Relaxed crystal structures

LiBe4P3 (R-3m), relaxed in HSE06:
{"group": "R-3m", "cell": {"a": 3.605, "c": 28.185}, "sites": [["Li", "3a", 0, 0, 0], ["Be", "6c", 0, 0, 0.1988], ["Be", "6c", 0, 0, 0.4098], ["P", "3b", 0, 0, 0.5], ["P", "6c", 0, 0, 0.2729]]}

NaBe4P3 (R-3m), relaxed in HSE06:
{"group": "R-3m", "cell": {"a": 3.628, "c": 30.173}, "sites": [["Na", "3a", 0, 0, 0], ["Be", "6c", 0, 0, 0.1966], ["Be", "6c", 0, 0, 0.4167], ["P", "3b", 0, 0, 0.5], ["P", "6c", 0, 0, 0.2655]]}

BaSn2P2 (R-3m), relaxed in HSE06:
{"group": "R-3m", "cell": {"a": 4.168, "c": 27.843}, "sites": [["Ba", "3a", 0, 0, 0], ["Sn", "6c", 0, 0, 0.2109], ["P", "6c", 0, 0, 0.4098]]}

LiBe4P3 (Cmcm), relaxed in HSE06:
{"group": "Cmcm", "cell": {"a": 3.575, "b": 11.851, "c": 9.957}, "sites": [["Li", "4c", 0, 0.1245, 0.25], ["Be", "8f", 0, 0.1806, 0.5537], ["Be", "8f", 0, 0.4605, 0.1303], ["P", "4c", 0, 0.9052, 0.25], ["P", "8f", 0, 0.3668, 0.5572]]}
